Relaxed structures: Fm-3m NiSi2(110) on Im-3m W(110)

3 cells of NiSi2(110) on 8 of W(110), with [1-1-2] along [001]; the film is strained by −4.0% and −4.0% in the plane and +4.0% along its normal. The learned potential PET-MAD placed the film on the substrate, for up to three pairs of terminations. DFT then relaxed up to 6 Å on each side of the interface, with the rest of the substrate held and the rest of the film rigid, and the same atoms of each slab alone.

The interface (21 Ni, 42 Si and 48 W atoms), relaxed in r2SCAN+rVV10:
111
Lattice="3.6475 5.1584 0 -7.295 5.1584 0 0 0 38.4" pbc="T T F"
W -1.823 1.292 6.663
W 0.913 1.292 6.663
W -5.47 3.871 6.663
W -2.735 3.872 6.663
W 0.001 3.871 6.663
W 2.737 3.871 6.663
W -3.647 6.451 6.663
W -0.911 6.451 6.663
W 0.001 0.001 8.814
W -3.646 2.58 8.814
W -0.911 2.58 8.814
W 1.825 2.581 8.814
W -4.558 5.16 8.814
W -1.823 5.16 8.814
W 0.913 5.16 8.814
W -2.734 7.739 8.814
W -1.824 1.29 11.042
W 0.912 1.29 11.042
W -5.471 3.869 11.042
W -2.736 3.869 11.042
W 0 3.869 11.042
W 2.736 3.869 11.042
W -3.647 6.448 11.042
W -0.912 6.448 11.042
W -3.641 2.577 13.275
W -0.911 2.579 13.288
W 1.818 2.58 13.275
W -4.559 5.158 13.279
W -1.818 5.155 13.28
W 0.912 5.158 13.296
W 3.643 5.16 13.28
W -2.735 7.737 13.275
W 0.903 1.288 15.493
W -2.725 3.867 15.494
W 0.008 3.874 15.542
W 1.818 6.44 15.543
W -3.64 6.461 15.484
W -0.911 6.454 15.521
W -4.558 9.019 15.52
W -1.829 9.011 15.485
W -4.558 5.157 17.649
W -1.848 5.143 17.658
W -7.268 5.169 17.657
W -5.467 7.742 17.708
W -0.001 7.731 17.711
W -0.911 2.577 17.778
W -2.735 7.735 17.844
W 0.913 5.156 17.869
Si -0.923 6.505 19.732
Si -4.535 8.956 19.73
Si -5.761 4.732 19.82
Si -3.348 5.575 19.821
Si -2.326 2.151 19.9
Si 0.513 2.995 19.9
Ni -0.469 0.871 20.013
Ni -1.343 4.276 20.013
Ni -2.727 7.732 20.326
Si 0.849 1.257 21.846
Si -2.657 3.886 21.846
Si -0.302 4.708 21.942
Ni -4.552 5.151 21.885
Si 2.142 5.594 21.944
Ni 1.551 3.417 21.959
Ni 0.291 6.885 21.962
Si -3.907 7.296 22.085
Si -1.547 8.163 22.086
Ni -0.284 0.851 23.923
Si -2.158 2.13 23.889
Si 0.353 3.011 23.888
Si 2.698 3.853 23.904
Ni -1.522 4.29 23.922
Si -5.717 4.738 23.877
Si -3.384 5.562 23.876
Si -0.857 6.446 23.905
Ni -2.727 7.729 24.026
Si 0.88 1.267 25.884
Ni 1.529 3.429 25.882
Si -2.686 3.875 25.884
Si -0.336 4.706 25.884
Ni -4.55 5.149 25.882
Si 2.177 5.594 25.884
Ni 0.313 6.868 25.882
Si -3.902 7.314 25.884
Si -1.552 8.145 25.884
Ni -0.295 0.85 27.821
Si -2.145 2.132 27.82
Si 0.337 3.009 27.819
Si 2.718 3.851 27.82
Ni -1.511 4.289 27.821
Si -5.742 4.728 27.819
Si -3.361 5.571 27.82
Si -0.879 6.448 27.819
Ni -2.727 7.728 27.821
Ni 1.526 3.43 29.676
Ni -4.553 5.149 29.676
Ni 0.31 6.869 29.676
Si 0.886 1.27 29.83
Si -2.699 3.871 29.828
Si -0.329 4.709 29.83
Si 2.164 5.59 29.828
Si -3.915 7.31 29.828
Si -1.545 8.148 29.83
Ni -0.302 0.856 31.681
Ni -1.518 4.295 31.681
Ni -2.734 7.734 31.681
Si -2.216 2.112 31.792
Si 0.398 3.035 31.787
Si 2.648 3.832 31.792
Si -5.681 4.755 31.787
Si -3.431 5.551 31.792
Si -0.818 6.474 31.787

The strained slab of Fm-3m NiSi2(110) alone (21 Ni and 42 Si atoms), relaxed in r2SCAN+rVV10:
63
Lattice="3.6475 5.1584 0 -7.295 5.1584 0 0 0 25.6" pbc="T T F"
Ni -0.291 0.848 6.945
Si -2.214 2.107 6.878
Si 0.417 3.027 6.879
Si 2.649 3.827 6.878
Ni -1.507 4.286 6.945
Si -5.663 4.746 6.879
Si -3.43 5.546 6.878
Si -0.799 6.465 6.879
Ni -2.723 7.725 6.945
Si 0.878 1.265 8.817
Si -2.675 3.868 8.817
Si -0.338 4.704 8.817
Si 2.189 5.588 8.817
Si -3.891 7.307 8.817
Si -1.554 8.143 8.817
Ni 1.533 3.427 8.96
Ni -4.546 5.146 8.96
Ni 0.317 6.865 8.96
Ni -0.29 0.847 10.849
Si -2.154 2.126 10.841
Si 0.358 3.007 10.841
Si 2.709 3.846 10.841
Ni -1.506 4.286 10.849
Si -5.721 4.726 10.841
Si -3.37 5.565 10.841
Si -0.857 6.446 10.841
Ni -2.722 7.725 10.849
Si 0.885 1.262 12.8
Ni 1.535 3.425 12.799
Si -2.681 3.87 12.8
Si -0.33 4.701 12.8
Ni -4.544 5.144 12.799
Si 2.183 5.59 12.8
Ni 0.319 6.864 12.799
Si -3.897 7.309 12.8
Si -1.546 8.14 12.8
Ni -0.29 0.846 14.738
Si -2.14 2.127 14.737
Si 0.343 3.004 14.736
Ni -1.506 4.285 14.738
Si -5.737 4.724 14.736
Si -3.355 5.566 14.737
Si -0.873 6.443 14.736
Ni -2.721 7.723 14.738
Si -4.571 9.005 14.737
Ni 1.532 3.425 16.593
Ni -4.548 5.145 16.593
Ni 0.316 6.864 16.593
Si 0.892 1.265 16.747
Si -2.693 3.866 16.745
Si -0.324 4.704 16.747
Si 2.17 5.586 16.745
Si -3.909 7.305 16.745
Si -1.54 8.143 16.747
Ni -0.296 0.851 18.597
Ni -1.512 4.29 18.597
Ni -2.728 7.729 18.597
Si -2.21 2.108 18.709
Si 0.403 3.03 18.704
Si 2.653 3.827 18.709
Si -5.676 4.75 18.704
Si -3.426 5.546 18.709
Si -0.812 6.469 18.704
